Relaxed structures: monolayer α-In2Se3 (tetrahedral In down) on RhTe2

The learned potential PET-MAD placed the sheet on the contact. DFT then relaxed the sheet and the contact's outer planes.

The sheet on a slab of the contact (In2Rh2Se3Te4), relaxed in r2SCAN+rVV10:
11
Lattice="4.0278 0 0 -2.0139 3.4882 0 0 0 31.5598" pbc="T T F"
Te 0 2.325 7.145
Rh 2.014 1.163 8.428
Te 0 0 9.737
Te 0.035 2.36 12.288
Rh 2.048 1.196 13.634
Te 0.036 0.035 14.867
Se 0.074 2.385 17.764
In 2.089 1.223 19.007
Se 2.123 1.231 21.515
In 0.119 0.071 23.199
Se 0.118 2.397 24.512

The sheet on a slab of the contact (In24Rh26Se36Te52), relaxed in r2SCAN+rVV10:
138
Lattice="0 13.9528 0 -12.0835 -6.9764 0 0 0 32.5568" pbc="T T F"
Te -11.464 -4.83 7.032
Te -8.675 -2.147 7.032
Te -2.169 -0.537 7.032
Te -5.887 0.537 7.032
Te -9.605 1.61 7.032
Te -3.098 3.22 7.032
Te -6.816 4.293 7.032
Te -10.534 5.367 7.032
Te -0.31 5.903 7.032
Te -4.028 6.976 7.032
Te -7.746 8.05 7.032
Te -1.239 9.66 7.032
Te -4.957 10.733 7.032
Rh -7.126 -3.756 8.478
Rh -10.844 -2.683 8.478
Rh -4.338 -1.073 8.478
Rh -8.056 0 8.478
Rh -11.774 1.073 8.478
Rh -1.549 1.61 8.478
Rh -5.267 2.683 8.478
Rh -8.985 3.756 8.478
Rh -2.479 5.367 8.478
Rh -6.197 6.44 8.478
Rh -9.915 7.513 8.478
Rh -3.408 9.123 8.478
Rh -0.62 11.806 8.478
Te -9.295 -4.293 9.868
Te -6.506 -1.61 9.868
Te -10.225 -0.537 9.868
Te 0 0 9.868
Te -3.718 1.073 9.868
Te -7.436 2.147 9.868
Te -11.154 3.22 9.868
Te -0.929 3.757 9.868
Te -4.647 4.83 9.868
Te -8.366 5.903 9.868
Te -1.859 7.513 9.868
Te -5.577 8.586 9.868
Te -2.789 11.27 9.868
Te -11.515 -4.785 12.53
Te -8.685 -2.166 12.544
Te -2.166 -0.516 12.503
Te -5.892 0.47 12.521
Te -3.149 3.211 12.519
Te -6.837 4.264 12.53
Te -10.533 5.411 12.526
Te -4 6.976 12.532
Te -7.745 8.067 12.527
Te -1.181 9.695 12.528
Te -4.905 10.711 12.522
Te -9.595 1.588 12.551
Te -0.317 5.923 12.554
Rh -7.084 -3.74 13.92
Rh -4.305 -1.095 13.925
Rh -1.593 1.624 13.928
Rh -5.306 2.621 13.918
Rh -9.023 3.759 13.926
Rh -2.48 5.334 13.936
Rh -6.192 6.428 13.895
Rh -9.94 7.575 13.913
Rh -3.335 9.119 13.925
Rh -0.616 11.855 13.927
Rh -10.858 -2.663 13.959
Rh -8.053 -0.03 13.954
Rh -11.765 1.085 13.965
Te -9.251 -4.254 15.344
Te -4.681 4.778 15.31
Te -8.386 5.941 15.287
Te -5.525 8.568 15.299
Te -6.46 -1.612 15.375
Te -10.22 -0.527 15.401
Te -0.01 0.054 15.363
Te -3.743 1.05 15.38
Te -7.485 2.148 15.354
Te -11.188 3.26 15.376
Te -0.937 3.735 15.387
Te -1.85 7.466 15.373
Te -2.755 11.263 15.378
Se -10.195 -5.039 18.83
Se -8.175 -1.524 18.787
Se -4.15 -1.508 18.815
Se -10.166 1.963 18.784
Se -6.121 1.978 18.826
Se -2.113 1.965 18.811
Se -0.115 5.46 18.771
Se -2.144 8.966 18.809
Se -0.114 12.412 18.82
Se -8.153 5.441 18.878
Se -4.129 5.481 18.858
Se -6.179 8.953 18.869
In -10.19 -2.683 20.029
In -8.158 0.804 20.034
In -0.112 7.784 20.018
In -6.167 -2.655 20.07
In -4.121 0.809 20.072
In -0.122 0.783 20.072
In -10.192 4.267 20.07
In -6.128 4.287 20.101
In -2.101 4.293 20.055
In -8.185 7.777 20.104
In -4.137 7.806 20.089
In -2.141 11.277 20.067
Se -10.181 -2.691 22.54
Se -8.153 0.808 22.545
Se -0.113 7.789 22.53
Se -6.151 -2.681 22.579
Se -4.131 0.807 22.581
Se -0.113 0.797 22.581
Se -10.175 4.296 22.579
Se -6.143 4.298 22.608
Se -2.126 4.294 22.564
Se -8.167 7.776 22.611
Se -4.144 7.791 22.597
Se -2.128 11.278 22.576
In -10.178 -0.357 24.2
In -6.15 -0.363 24.247
In -0.115 3.137 24.237
In -2.12 6.623 24.239
In -0.103 10.113 24.237
In -8.165 -3.844 24.26
In -2.123 -0.354 24.265
In -8.164 3.128 24.26
In -4.141 3.129 24.273
In -10.181 6.627 24.281
In -6.149 6.621 24.303
In -4.129 10.11 24.271
Se -8.179 -1.511 25.548
Se -10.182 1.953 25.545
Se -0.099 5.467 25.538
Se -10.189 -4.99 25.571
Se -4.138 -1.517 25.576
Se -6.157 1.957 25.573
Se -2.118 1.975 25.573
Se -8.171 5.448 25.59
Se -4.12 5.458 25.582
Se -2.105 8.944 25.562
Se -6.15 8.958 25.587
Se -0.111 12.428 25.575
